Relaxed structures from a DFT study of C on O's site in Ta2O5 (C2/c)

They can include metastable forms and reference structures, such as a clean host or a free molecule. Learned potentials proposed many of the starting structures, and made any amorphous part.

A periodic cell (CO49Ta20, charge +6), relaxed in r2SCAN:
70
Lattice="6.4114 -7.3006 0.0282 -7.7548 -2.4335 5.341 -5.068 -7.3006 -5.3974" pbc="T T T"
Ta -0.644 -13.45 -4.064
O -5.301 -6.83 -4.039
Ta -3.569 -6.004 -4.01
Ta -3.476 -10.919 -3.93
O -1.783 -14.959 -3.398
O -1.694 -10.069 -3.414
O -4.28 -9.41 -3.018
O 2.134 -11.822 -2.854
O -7.103 -9.938 -2.656
O -0.722 -7.54 -2.566
O -0.723 -12.438 -2.538
O 3.139 -9.23 -2.084
O -3.217 -6.891 -2.08
O -3.242 -11.778 -2.05
Ta -1.326 -10.903 -1.455
Ta -7.761 -8.448 -1.476
Ta -4.215 -8.44 -1.452
Ta -1.372 -6.032 -1.524
O -6.088 -12.632 -1.397
Ta 2.323 -10.764 -1.408
O -6.001 -7.736 -1.409
O 0.439 -5.419 -1.361
Ta -4.3 -13.281 -1.313
O 0.477 -10.367 -1.206
Ta 2.08 -6.302 -0.863
O -2.458 -14.222 -0.758
O -2.399 -9.323 -0.764
O -8.82 -11.805 -0.732
O 4 -6.921 -0.693
O -2.526 -4.484 -0.672
O -4.944 -14.822 -0.229
O -4.937 -9.892 -0.232
O 1.526 -7.921 -0.15
O 1.493 -2.77 -0.228
O -1.515 -2.069 0.037
O -7.813 -14.35 0.146
O -1.457 -11.815 0.139
O -7.785 -9.437 0.095
O -1.361 -6.956 0.095
O -3.902 -7.576 0.509
O -3.965 -12.467 0.589
O -10.328 -10.054 0.597
O 2.471 -5.308 0.731
O -4.158 -3.201 0.89
Ta -1.991 -8.457 1.111
O -6.812 -6.777 1.142
Ta -8.549 -6.008 1.132
Ta -8.382 -10.937 1.198
Ta -1.795 -3.538 1.156
Ta -4.87 -10.916 1.271
O -0.179 -4.413 1.306
O -6.64 -11.622 1.363
O -0.325 -9.272 1.411
Ta 1.374 -8.465 1.701
C -4.329 -4.217 1.743
Ta -5.249 -7.479 1.784
O -3.119 -9.99 1.946
O -9.52 -7.582 1.942
O -3.262 -4.93 1.948
O -5.41 -4.413 2.343
O -5.594 -9.223 2.434
O 0.677 -6.929 2.446
O -2.235 -7.447 2.679
O -8.525 -5.084 2.753
O -4.579 -2.086 3.354
O -4.7 -6.929 3.474
Ta -2.66 -10.804 3.785
O -0.905 -10.179 4
Ta -2.763 -6.111 3.995
Ta -5.592 -3.623 4.306

A periodic cell (CO119Ta48, charge +6), relaxed in r2SCAN:
168
Lattice="-12.8228 0 -0.0563 -3.7247 7.3006 -10.7666 -3.7247 -7.3006 -10.7666" pbc="T T T"
O -17.815 -0.375 -20.913
O -7.769 0.454 -20.189
O -10.584 -0.348 -19.552
O -13.136 0.316 -19.036
O -15.974 -0.304 -18.746
O -12.075 -2.074 -18.191
O -18.498 0.314 -18.238
Ta -16.635 1.155 -17.685
Ta -10.237 -1.198 -17.595
Ta -6.676 -1.252 -17.503
O -8.441 -0.509 -17.508
O -14.906 1.936 -17.51
Ta -13.147 1.173 -17.378
O -17.663 -2.109 -16.884
O -11.291 0.331 -16.875
O -17.781 2.739 -16.819
O -13.798 -0.323 -16.336
O -7.366 -2.611 -16.188
O -16.633 0.247 -16.071
O -10.221 -2.16 -16.02
O -10.241 2.7 -15.992
O -6.304 -0.302 -15.584
O -12.739 -2.786 -15.509
O -12.763 2.067 -15.495
O -6.578 4.093 -15.242
Ta -17.229 -1.276 -15.002
O -9.234 0.455 -14.957
Ta -17.046 3.718 -15.03
Ta -10.879 -3.682 -14.915
Ta -10.999 1.244 -14.915
O -9.096 -4.348 -14.788
O -15.514 -1.987 -14.787
O -15.428 2.865 -14.845
Ta -13.664 3.718 -14.757
Ta -7.28 -3.782 -14.734
Ta -13.728 -1.252 -14.72
Ta -7.705 -0.349 -14.372
C -6.766 3.09 -14.381
O -11.94 -0.355 -14.168
O -5.715 2.358 -14.181
O -11.891 4.518 -14.185
O -5.544 -2.738 -14.133
O -7.852 2.893 -13.793
O -14.434 -4.605 -13.654
O -14.441 0.282 -13.681
O -14.446 5.15 -13.682
O -8.057 -2.031 -13.597
O -17.359 -5.137 -13.392
O -4.647 -0.184 -13.432
O -17.292 4.613 -13.446
O -10.91 -2.701 -13.35
O -10.882 2.143 -13.318
O -7.049 -4.457 -12.775
O -13.411 -2.095 -12.801
O -13.385 2.791 -12.813
O -7.016 5.229 -12.795
O -7.138 0.32 -12.723
Ta -11.605 -6.084 -12.212
Ta -5.147 -3.649 -12.202
O -16.217 -2.917 -12.156
Ta -11.58 -1.223 -12.222
O -16.259 1.91 -12.206
Ta -11.573 3.663 -12.235
O -9.77 4.354 -12.168
Ta -5.165 6.106 -12.208
O -9.821 -5.345 -12.089
Ta -14.443 -3.653 -12.082
O -9.771 -0.554 -12.115
Ta -5.187 1.176 -12.139
Ta -14.441 1.256 -12.125
Ta -14.446 6.099 -12.084
Ta -8.064 -5.986 -11.925
Ta -8.032 3.737 -11.835
Ta -8.125 -1.392 -11.605
O -12.607 -4.528 -11.471
O -12.599 0.343 -11.51
O -6.197 2.752 -11.486
O -12.576 5.207 -11.499
O -6.225 -2.12 -11.407
O -15.129 -0.275 -11.051
O -15.117 -5.143 -10.961
O -8.684 2.126 -10.973
O -15.083 4.562 -10.997
O -8.809 -2.913 -10.869
O -8.692 7.025 -10.948
O -5.176 5.094 -10.661
O -11.591 -7.042 -10.64
O -5.175 -4.614 -10.631
O -11.571 -2.182 -10.64
O -5.174 0.214 -10.61
O -11.543 2.731 -10.643
O -14.074 2.052 -10.162
O -7.686 -5.233 -10.069
O -14.088 -2.781 -10.13
O -7.695 4.526 -10.115
O -7.707 -0.396 -10.013
Ta -12.27 -3.667 -9.55
Ta -12.216 1.222 -9.605
Ta -12.221 6.014 -9.576
Ta -5.795 -6.123 -9.514
Ta -15.098 -1.206 -9.487
O -10.452 0.488 -9.463
Ta -5.756 3.613 -9.499
O -10.453 5.343 -9.453
Ta -15.084 -6.158 -9.429
O -10.508 -4.436 -9.359
O -4.026 -1.996 -9.383
Ta -5.786 -1.307 -9.43
O -4.03 2.864 -9.435
Ta -15.07 3.592 -9.431
Ta -8.724 1.287 -9.29
Ta -8.713 6.151 -9.31
Ta -8.757 -3.798 -9.14
O -13.302 -5.212 -8.783
O -13.251 -0.359 -8.828
O -6.835 2.084 -8.79
O -13.269 4.494 -8.819
O -6.828 -2.816 -8.724
O -9.342 -2.163 -8.257
O -2.942 0.255 -8.274
O -9.373 2.752 -8.264
O -2.98 5.075 -8.272
O -2.984 -4.635 -8.204
O -12.264 -2.698 -7.964
O -12.247 2.128 -7.989
O -5.829 4.594 -7.954
O -5.834 -5.161 -7.928
O -5.81 -0.288 -7.912
O -14.759 -2.054 -7.507
O -8.33 0.368 -7.43
O -14.756 2.74 -7.45
O -8.352 -4.555 -7.35
Ta -12.81 -1.083 -6.983
Ta -12.924 3.613 -6.88
Ta -6.42 -3.658 -6.8
Ta -2.775 -3.557 -6.791
O -11.075 -0.466 -6.759
Ta -6.476 1.27 -6.834
O -11.155 4.363 -6.769
Ta -9.268 -1.198 -6.669
Ta -2.933 1.163 -6.681
O -4.691 1.919 -6.72
O -4.62 -3.095 -6.582
Ta -9.38 3.705 -6.637
O -7.486 -2.09 -6.105
O -13.891 0.357 -6.144
O -7.505 2.789 -6.098
O -10.019 -2.705 -5.597
O -10.018 2.158 -5.581
O -3.528 -0.374 -5.534
O -13.015 -2.121 -5.365
O -6.488 0.295 -5.257
O -12.924 2.689 -5.281
O -8.998 -0.352 -4.74
O -2.615 2.057 -4.727
Ta -13.529 1.166 -4.187
Ta -7.147 -1.184 -4.149
O -11.785 0.467 -4.071
O -5.399 -1.921 -4.025
Ta -10.002 1.212 -3.999
Ta -3.724 -1.032 -3.81
O -1.791 -0.369 -3.391
O -8.191 2.083 -3.409
O -4.357 0.421 -2.868
O -7.17 -0.265 -2.557
O -9.687 0.336 -2.042
O -12.485 -0.5 -1.401
O -2.455 0.341 -0.702

A periodic cell (CO49Ta20, charge +6), relaxed in r2SCAN:
70
Lattice="6.4114 -7.3006 0.0282 -7.7548 -2.4335 5.341 -5.068 -7.3006 -5.3974" pbc="T T T"
Ta -0.741 -13.382 -4.192
Ta -3.709 -11.012 -4.133
O -5.402 -6.844 -4.075
Ta -3.728 -6.015 -3.798
O -1.804 -14.967 -3.385
O -1.67 -10.092 -3.364
O -4.221 -9.506 -2.972
O 1.99 -11.877 -2.706
O -0.746 -12.493 -2.534
O -7.119 -9.988 -2.545
O -0.715 -7.603 -2.519
O -3.291 -11.866 -2.052
O 3.192 -9.35 -2.036
O -3.257 -6.964 -2.033
Ta -1.636 -11.021 -1.683
O -6.048 -12.666 -1.363
Ta -4.253 -8.573 -1.387
Ta -7.747 -8.461 -1.439
O -6.004 -7.764 -1.385
Ta -1.377 -6.155 -1.435
O 0.35 -5.384 -1.328
Ta -4.314 -13.484 -1.233
Ta 2.363 -10.787 -1.229
Ta 2.081 -6.207 -1.214
O -2.4 -14.21 -0.71
O -8.844 -11.805 -0.687
O 0.373 -10.725 -0.744
O -2.444 -9.405 -0.728
O 3.97 -6.978 -0.673
O -2.628 -4.631 -0.641
O -4.962 -10.022 -0.26
O 1.468 -2.747 -0.302
O 1.412 -7.687 -0.168
O -4.941 -14.873 -0.088
O -7.846 -14.329 0.092
O -7.818 -9.452 0.135
O -1.417 -2.221 0.099
O -1.351 -7.107 0.164
O -1.299 -11.623 0.326
O -3.83 -12.483 0.617
C -0.095 -11.017 0.581
O -3.933 -7.628 0.603
O -3.876 -2.762 0.649
O -10.377 -10.046 0.71
O 2.455 -5.249 0.674
Ta -8.325 -10.976 1.225
O -0.282 -9.677 1.205
Ta -2.08 -8.568 1.2
O -6.729 -6.793 1.23
Ta -4.868 -10.897 1.34
Ta -8.563 -6.154 1.272
O -5.653 -4.431 1.286
O -0.363 -4.441 1.264
Ta -2.116 -3.653 1.308
O -6.631 -11.727 1.417
Ta 1.557 -8.5 1.508
Ta -4.935 -6.321 1.566
O -3.091 -10.091 1.974
O -9.544 -7.618 2.041
O -3.247 -5.178 2.034
O -5.588 -9.431 2.464
O 0.647 -7.168 2.562
O -2.178 -7.575 2.762
O -8.477 -5.136 2.8
O -4.743 -6.888 3.342
O -4.58 -2.162 3.325
Ta -2.657 -10.921 3.948
Ta -2.725 -6.046 3.913
O -0.886 -10.225 3.975
Ta -5.538 -3.452 4.421

A periodic cell (CO119Ta48, charge +6), relaxed in r2SCAN:
168
Lattice="-12.8228 0 -0.0563 -3.7247 7.3006 -10.7666 -3.7247 -7.3006 -10.7666" pbc="T T T"
O -17.828 -0.344 -20.906
O -7.808 0.46 -20.209
O -10.601 -0.339 -19.529
O -13.143 0.374 -18.993
O -15.964 -0.298 -18.748
O -12.087 -2.057 -18.168
O -18.506 0.311 -18.233
Ta -16.655 1.125 -17.679
Ta -10.232 -1.191 -17.588
Ta -6.715 -1.266 -17.48
O -8.46 -0.482 -17.527
O -14.918 1.948 -17.483
Ta -13.192 1.186 -17.296
O -17.676 -2.079 -16.878
O -11.221 0.42 -16.847
O -17.84 2.686 -16.848
O -7.354 -2.711 -16.315
O -13.768 -0.321 -16.313
O -16.687 0.254 -16.055
O -10.261 -2.157 -16.02
O -10.116 2.981 -15.846
O -6.415 -0.26 -15.551
C -8.923 3.619 -15.579
O -12.761 -2.809 -15.496
O -12.675 2.111 -15.515
Ta -17.316 -1.272 -14.964
Ta -10.899 -3.686 -14.921
O -9.127 0.519 -14.901
Ta -10.963 1.123 -14.883
O -15.536 2.914 -14.868
Ta -17.291 3.661 -14.943
O -9.129 -4.389 -14.826
O -15.568 -1.97 -14.815
O -8.063 2.895 -14.848
Ta -13.777 3.687 -14.759
Ta -7.358 -3.689 -14.745
Ta -13.782 -1.332 -14.703
Ta -7.338 1.026 -14.557
O -5.523 -2.786 -14.159
O -11.908 -0.374 -14.173
O -11.913 4.508 -14.19
O -5.639 2.15 -14.125
O -14.447 -4.626 -13.662
O -14.404 0.27 -13.692
O -14.439 5.154 -13.675
O -7.996 -2.152 -13.628
O -17.335 -5.168 -13.373
O -4.636 -0.215 -13.374
O -17.285 4.598 -13.373
O -10.928 -2.734 -13.337
O -10.877 2.129 -13.343
O -7.031 -4.575 -12.808
O -13.439 -2.104 -12.822
O -7.173 0.45 -12.786
O -13.377 2.785 -12.846
O -6.998 5.125 -12.819
Ta -11.552 3.651 -12.261
Ta -11.601 -6.073 -12.25
O -9.806 -5.396 -12.154
Ta -5.183 -3.665 -12.219
O -16.24 -2.948 -12.179
Ta -11.566 -1.25 -12.205
Ta -5.081 1.321 -12.236
O -16.167 1.979 -12.198
O -9.726 4.314 -12.225
Ta -5.142 6.078 -12.179
Ta -8.054 -6.111 -12.071
Ta -14.473 -3.677 -12.075
O -9.81 -0.518 -12.145
Ta -14.363 1.227 -12.122
Ta -14.433 6.098 -12.075
Ta -8.073 -1.302 -11.995
Ta -7.973 3.837 -11.72
O -12.621 -4.547 -11.5
O -6.201 -2.092 -11.478
O -12.593 0.328 -11.512
O -6.19 2.803 -11.468
O -12.577 5.202 -11.5
O -8.769 -2.782 -10.976
O -15.135 -0.26 -11.047
O -8.653 2.133 -11.017
O -15.08 4.569 -10.996
O -15.14 -5.13 -10.932
O -8.692 7.001 -10.921
O -11.583 -7.045 -10.674
O -5.146 0.307 -10.68
O -11.556 2.705 -10.68
O -5.21 -4.605 -10.626
O -11.566 -2.19 -10.633
O -5.193 5.099 -10.622
O -14.053 2.066 -10.157
O -7.719 -5.241 -10.106
O -14.099 -2.773 -10.149
O -7.677 -0.373 -10.13
O -7.721 4.55 -10.029
Ta -5.836 -6.133 -9.557
Ta -12.337 -3.664 -9.551
Ta -5.786 -1.164 -9.594
Ta -12.214 1.207 -9.559
Ta -12.232 6.044 -9.603
O -10.554 -4.456 -9.481
Ta -15.102 -1.165 -9.464
O -10.439 0.495 -9.474
Ta -15.132 -6.136 -9.381
Ta -8.834 -3.771 -9.418
O -4.042 -1.932 -9.404
Ta -8.671 1.202 -9.393
O -4.001 2.862 -9.409
Ta -15.039 3.611 -9.424
Ta -5.723 3.585 -9.448
O -10.471 5.357 -9.437
Ta -8.761 6.216 -9.248
O -13.329 -5.209 -8.77
O -6.773 -2.796 -8.777
O -13.243 -0.355 -8.82
O -6.823 2.078 -8.8
O -13.264 4.515 -8.812
O -9.333 -2.223 -8.297
O -2.926 0.29 -8.256
O -9.329 2.709 -8.289
O -2.978 5.109 -8.284
O -3.031 -4.631 -8.131
O -12.277 -2.706 -7.981
O -5.823 -0.278 -7.981
O -12.236 2.162 -7.98
O -5.818 -5.181 -7.932
O -5.824 4.596 -7.922
O -14.77 -2.049 -7.511
O -8.323 0.329 -7.452
O -8.365 -4.529 -7.403
O -14.741 2.777 -7.448
Ta -6.692 -3.681 -7.091
Ta -12.83 -1.145 -6.888
Ta -12.899 3.671 -6.88
O -11.082 -0.478 -6.775
Ta -6.482 1.208 -6.828
O -4.719 1.923 -6.759
O -11.126 4.359 -6.764
Ta -2.743 -3.533 -6.694
Ta -9.308 -1.229 -6.739
Ta -2.932 1.246 -6.674
Ta -9.348 3.641 -6.698
O -4.714 -3.41 -6.164
O -7.494 -2.107 -6.164
O -13.927 0.329 -6.133
O -7.511 2.747 -6.101
O -10.003 -2.709 -5.593
O -3.622 -0.31 -5.567
O -10.017 2.13 -5.589
O -12.915 -2.217 -5.363
O -6.405 0.185 -5.276
O -12.908 2.714 -5.286
O -2.55 -2.753 -4.752
O -8.959 -0.39 -4.743
O -2.612 2.066 -4.719
O -5.37 -2.363 -4.215
Ta -7.239 -1.222 -4.183
Ta -13.559 1.231 -4.214
O -11.812 0.464 -4.106
Ta -3.518 -1.181 -3.967
Ta -10.043 1.2 -4.004
O -1.81 -0.379 -3.399
O -8.197 2.057 -3.423
O -4.406 0.146 -2.864
O -7.154 -0.315 -2.605
O -9.674 0.318 -2.068
O -12.488 -0.503 -1.386
O -2.47 0.31 -0.707

A periodic cell (CO49Ta20, charge +6), relaxed in HSE06:
70
Lattice="6.4114 -7.3006 0.0282 -7.7548 -2.4335 5.341 -5.068 -7.3006 -5.3974" pbc="T T T"
Ta -3.774 -11.035 -4.155
Ta -0.777 -13.388 -4.106
O -5.414 -6.798 -4.003
Ta -3.74 -6.002 -3.749
O -1.687 -10.052 -3.422
O -1.77 -14.953 -3.306
O -4.196 -9.54 -2.929
O 2.027 -11.862 -2.658
O -0.794 -12.43 -2.524
O -7.129 -10.001 -2.504
O -0.709 -7.627 -2.498
O -3.346 -11.832 -2.075
O 3.229 -9.358 -2
O -3.263 -6.981 -1.997
Ta -1.76 -10.901 -1.777
Ta -4.269 -8.58 -1.368
Ta -7.774 -8.437 -1.441
O -6.008 -7.799 -1.355
Ta -1.352 -6.182 -1.409
O -6.058 -12.687 -1.302
O 0.371 -5.423 -1.28
Ta -4.315 -13.45 -1.151
Ta 2.449 -10.811 -1.186
Ta 2.108 -6.226 -1.169
O 0.306 -10.637 -0.941
O -2.407 -9.44 -0.658
O -2.382 -14.227 -0.624
O -8.841 -11.778 -0.639
O 3.989 -6.98 -0.619
O -2.537 -4.594 -0.635
O 1.463 -2.729 -0.277
O -4.919 -10.04 -0.229
C 0.104 -11.618 -0.122
O 1.449 -7.687 -0.125
O -4.924 -14.854 -0.019
O -7.867 -14.327 0.138
O -1.113 -11.883 0.137
O -1.455 -2.22 0.141
O -7.815 -9.422 0.158
O -1.423 -7.083 0.178
O -5.259 -4.931 0.219
O -3.747 -12.446 0.649
O -3.943 -7.726 0.604
O 2.431 -5.239 0.704
O -3.932 -2.774 0.696
O -10.371 -10.015 0.765
Ta -8.262 -10.932 1.218
Ta -1.985 -8.576 1.282
Ta -8.529 -6.192 1.333
O -0.426 -4.432 1.274
O -6.584 -11.682 1.432
Ta -4.809 -10.873 1.383
O -6.673 -6.721 1.422
Ta -2.169 -3.631 1.353
O -0.266 -9.303 1.451
Ta 1.469 -8.498 1.555
Ta -4.828 -6.465 1.591
O -3.052 -10.077 2.036
O -9.527 -7.621 2.094
O -3.37 -5.15 2.072
O -5.544 -9.415 2.491
O 0.785 -7.056 2.641
O -2.193 -7.503 2.777
O -8.464 -5.087 2.788
O -4.692 -6.938 3.418
O -4.58 -2.162 3.371
Ta -2.646 -10.915 4.002
Ta -2.745 -6.065 3.99
O -7.291 -2.933 4.034
Ta -5.526 -3.429 4.501

A periodic cell (CO49Ta20, charge +5, net moment 1 μB), relaxed in HSE06:
70
Lattice="6.4114 -7.3006 0.0282 -7.7548 -2.4335 5.341 -5.068 -7.3006 -5.3974" pbc="T T T"
Ta -0.785 -13.427 -4.146
O -5.428 -6.845 -4.066
Ta -3.684 -11.021 -3.999
Ta -3.777 -5.98 -3.814
O -1.68 -10.061 -3.388
O -1.824 -14.952 -3.327
O -4.224 -9.511 -2.916
O 2.051 -11.892 -2.664
O -0.736 -12.483 -2.555
O -7.121 -9.948 -2.544
O -0.772 -7.562 -2.487
O -3.229 -11.839 -2.031
O 3.145 -9.351 -1.998
O -3.294 -6.979 -2.01
Ta -1.392 -10.878 -1.703
Ta -7.84 -8.477 -1.465
Ta -4.343 -8.543 -1.359
O -6.074 -7.786 -1.363
Ta -1.481 -6.096 -1.356
Ta -4.28 -13.368 -1.264
O -6.063 -12.718 -1.335
O 0.356 -10.276 -1.29
O 0.283 -5.394 -1.333
Ta 2.198 -10.755 -1.182
Ta 2.026 -6.127 -1.153
O 3.949 -6.969 -0.671
O -2.417 -14.229 -0.629
O -8.859 -11.76 -0.636
O -2.367 -9.508 -0.643
O -2.588 -4.573 -0.598
O -4.948 -10.06 -0.238
O 1.484 -2.713 -0.163
O 1.401 -7.622 -0.106
O -4.908 -14.793 -0.028
O -7.841 -14.363 0.128
O -1.027 -12.068 0.112
O -5.163 -5.135 0.138
O -1.447 -2.149 0.113
O -7.858 -9.394 0.168
O -1.404 -7.062 0.195
C -6.371 -5.385 0.436
O -3.884 -7.83 0.477
O -3.828 -12.433 0.694
O -10.397 -10.015 0.747
O 2.442 -5.258 0.712
O -3.961 -2.758 0.684
Ta -2.034 -8.645 1.135
Ta -8.351 -10.88 1.273
O -6.549 -6.352 1.275
Ta -8.766 -6.14 1.306
O -0.353 -4.401 1.305
Ta -2.076 -3.562 1.273
O -6.652 -11.637 1.399
Ta -4.928 -10.799 1.423
O -0.317 -9.304 1.44
Ta 1.441 -8.524 1.514
Ta -4.337 -6.495 1.752
O -3.081 -10.091 2.024
O -9.572 -7.636 2.073
O -3.234 -4.967 2.091
O -5.566 -9.308 2.468
O -2.579 -7.397 2.58
O 0.731 -7.076 2.617
O -8.503 -5.117 2.784
O -4.614 -2.179 3.366
O -4.872 -6.841 3.556
Ta -2.713 -10.882 3.942
O -0.92 -10.251 4.014
Ta -2.788 -6.004 4.036
Ta -5.587 -3.461 4.498

A periodic cell (CO49Ta20, charge +4), relaxed in HSE06:
70
Lattice="6.4114 -7.3006 0.0282 -7.7548 -2.4335 5.341 -5.068 -7.3006 -5.3974" pbc="T T T"
Ta -0.74 -13.428 -4.139
O -5.38 -6.812 -4.09
Ta -3.516 -10.977 -4.014
Ta -3.647 -6.041 -3.976
O -1.815 -14.975 -3.39
O -1.744 -10.092 -3.433
O -4.277 -9.472 -2.988
O 2.066 -11.903 -2.82
O -7.248 -10.031 -2.67
O -0.784 -12.468 -2.585
O -0.774 -7.589 -2.58
O -3.257 -11.812 -2.055
O 3.122 -9.348 -2.091
O -3.283 -6.966 -2.087
Ta -1.405 -10.966 -1.456
Ta -7.809 -8.508 -1.489
Ta -1.451 -6.132 -1.496
Ta 2.245 -10.812 -1.402
Ta -4.263 -8.55 -1.425
O -6.044 -7.84 -1.432
O -6.056 -12.654 -1.335
O 0.403 -10.379 -1.311
O 0.32 -5.449 -1.325
Ta -4.26 -13.275 -1.194
Ta 2.056 -6.221 -1.169
O -2.444 -14.267 -0.714
O -8.864 -11.824 -0.748
O -2.439 -9.399 -0.732
O 3.975 -6.99 -0.691
O -2.68 -4.61 -0.641
O -4.945 -10.016 -0.278
O -4.942 -14.845 -0.178
O 1.495 -2.758 -0.226
O 1.502 -7.748 -0.147
O -7.862 -14.356 0.098
O -1.436 -11.897 0.117
O -7.853 -9.501 0.064
O -1.474 -7.04 0.105
O -1.731 -2.278 0.052
O -3.977 -7.668 0.544
O -3.918 -12.477 0.644
O -10.366 -10.057 0.617
O 2.46 -5.277 0.652
O -4.443 -3.183 0.781
Ta -8.408 -11 1.202
Ta -2.072 -8.557 1.199
O -6.673 -6.715 1.239
Ta -8.507 -6.088 1.204
C -5.016 -4.28 1.225
O -6.672 -11.663 1.342
Ta -4.924 -10.838 1.334
O -0.264 -4.394 1.325
Ta -1.992 -3.79 1.253
O -0.349 -9.22 1.412
Ta 1.35 -8.345 1.637
Ta -4.872 -6.424 1.576
O -3.109 -10.096 1.992
O -9.549 -7.611 1.972
O -3.131 -5.274 2.01
O -5.613 -4.33 2.343
O -5.596 -9.391 2.466
O 0.681 -6.897 2.525
O -2.215 -7.565 2.759
O -8.525 -5.137 2.773
O -4.658 -2.054 3.341
O -4.709 -6.938 3.388
Ta -2.752 -10.938 3.919
Ta -2.722 -6.09 3.95
O -7.391 -3.004 4.062
Ta -5.593 -3.549 4.306

A periodic cell (CO49Ta20, charge +3, net moment 1 μB), relaxed in HSE06:
70
Lattice="6.4114 -7.3006 0.0282 -7.7548 -2.4335 5.341 -5.068 -7.3006 -5.3974" pbc="T T T"
Ta -0.738 -13.424 -4.136
O -5.381 -6.813 -4.083
Ta -3.545 -10.976 -4.011
Ta -3.628 -6.078 -3.986
O -1.804 -14.979 -3.396
O -1.762 -10.087 -3.422
O -4.284 -9.469 -2.964
O 2.076 -11.949 -2.779
O -0.788 -12.467 -2.579
O -7.221 -10.016 -2.644
O -0.778 -7.581 -2.585
O -3.267 -11.819 -2.057
O 3.102 -9.375 -2.085
O -3.268 -6.983 -2.087
Ta -1.411 -10.962 -1.458
Ta -7.81 -8.505 -1.48
Ta -1.448 -6.122 -1.483
Ta 2.223 -10.834 -1.371
Ta -4.269 -8.539 -1.4
O -6.045 -7.823 -1.416
O -6.044 -12.662 -1.335
O 0.386 -10.356 -1.328
O 0.324 -5.439 -1.328
Ta -4.257 -13.298 -1.209
Ta 2.074 -6.186 -1.189
O -2.443 -14.265 -0.708
O -8.851 -11.836 -0.739
O -2.449 -9.402 -0.724
O 3.97 -6.974 -0.69
O -2.653 -4.627 -0.644
O -4.952 -10.002 -0.253
O -4.944 -14.849 -0.168
O 1.493 -2.764 -0.228
O 1.508 -7.717 -0.146
O -7.853 -14.361 0.106
O -1.46 -11.899 0.112
O -7.847 -9.486 0.072
O -1.454 -7.053 0.103
O -1.737 -2.264 0.055
O -3.962 -7.619 0.547
O -3.935 -12.483 0.644
O -10.358 -10.071 0.583
O 2.462 -5.262 0.662
O -4.328 -3.171 0.789
C -5.112 -4.269 1.101
Ta -8.451 -10.987 1.194
Ta -2.078 -8.556 1.204
Ta -8.496 -6.093 1.207
O -6.701 -11.653 1.32
Ta -4.947 -10.872 1.336
O -6.686 -6.715 1.278
O -0.282 -4.379 1.319
Ta -2.025 -3.768 1.267
O -0.344 -9.224 1.393
Ta 1.374 -8.384 1.599
Ta -4.868 -6.334 1.554
O -3.121 -10.093 1.994
O -9.548 -7.619 1.968
O -3.08 -5.271 2.044
O -5.597 -4.327 2.338
O -5.6 -9.415 2.484
O 0.706 -6.942 2.532
O -2.193 -7.581 2.772
O -8.536 -5.134 2.775
O -4.643 -2.06 3.346
O -4.687 -6.927 3.382
Ta -2.76 -10.934 3.916
Ta -2.713 -6.09 3.955
O -7.413 -3.005 4.072
Ta -5.6 -3.598 4.207

A periodic cell (CO49Ta20, charge +2), relaxed in HSE06:
70
Lattice="6.4114 -7.3006 0.0282 -7.7548 -2.4335 5.341 -5.068 -7.3006 -5.3974" pbc="T T T"
Ta -0.789 -13.4 -4.162
O -5.418 -6.811 -4.111
Ta -3.71 -11.012 -3.99
Ta -3.672 -6.139 -3.953
O -1.788 -14.951 -3.38
O -1.74 -10.044 -3.413
O -4.269 -9.511 -2.844
O 2.063 -12.004 -2.715
O -0.788 -12.434 -2.602
O -7.2 -10.002 -2.611
O -0.783 -7.538 -2.578
O -3.238 -11.811 -2.038
O 3.132 -9.385 -2.044
O -3.271 -7.003 -2.048
Ta -1.416 -10.799 -1.692
O 0.323 -10.118 -1.519
Ta -7.828 -8.473 -1.523
O -6.05 -7.801 -1.418
Ta -1.473 -6.114 -1.405
Ta -4.247 -13.341 -1.256
O -6.037 -12.671 -1.345
Ta 2.093 -10.883 -1.279
Ta -4.299 -8.536 -1.296
O 0.295 -5.407 -1.3
Ta 2.06 -6.134 -1.201
O -2.368 -14.186 -0.681
O -8.84 -11.803 -0.709
O -2.421 -9.469 -0.656
O 3.94 -6.982 -0.662
O -2.651 -4.632 -0.648
O -4.948 -9.98 -0.159
O -4.888 -14.784 -0.061
O 1.432 -7.608 -0.1
O 1.457 -2.703 -0.109
O -0.612 -11.997 -0.006
C -5.756 -4.854 0.041
O -7.859 -14.331 0.094
O -7.839 -9.397 0.085
O -1.444 -7.073 0.141
O -1.507 -2.255 0.056
O -3.75 -12.408 0.616
O -10.353 -10.055 0.636
O -3.967 -7.597 0.609
O 2.434 -5.231 0.699
O -4.015 -2.817 0.664
Ta -8.46 -10.867 1.156
Ta -2.188 -3.687 1.24
O -6.707 -11.62 1.264
Ta -2.095 -8.541 1.271
Ta -8.545 -6.213 1.262
O -0.395 -4.384 1.306
Ta -4.938 -10.93 1.413
O -0.341 -9.243 1.393
O -6.752 -6.895 1.396
Ta 1.427 -8.544 1.49
Ta -4.976 -6.266 1.6
O -3.125 -10.046 2.009
O -9.541 -7.612 2.025
O -3.183 -5.237 2.002
O -5.622 -9.457 2.528
O 0.796 -7.039 2.604
O -5.618 -4.622 2.573
O -8.49 -5.072 2.692
O -2.165 -7.54 2.805
O -4.691 -6.96 3.448
O -4.611 -2.083 3.363
Ta -2.767 -10.94 3.921
Ta -2.738 -6.039 3.959
O -1.005 -10.251 4.058
Ta -5.635 -3.642 4.107
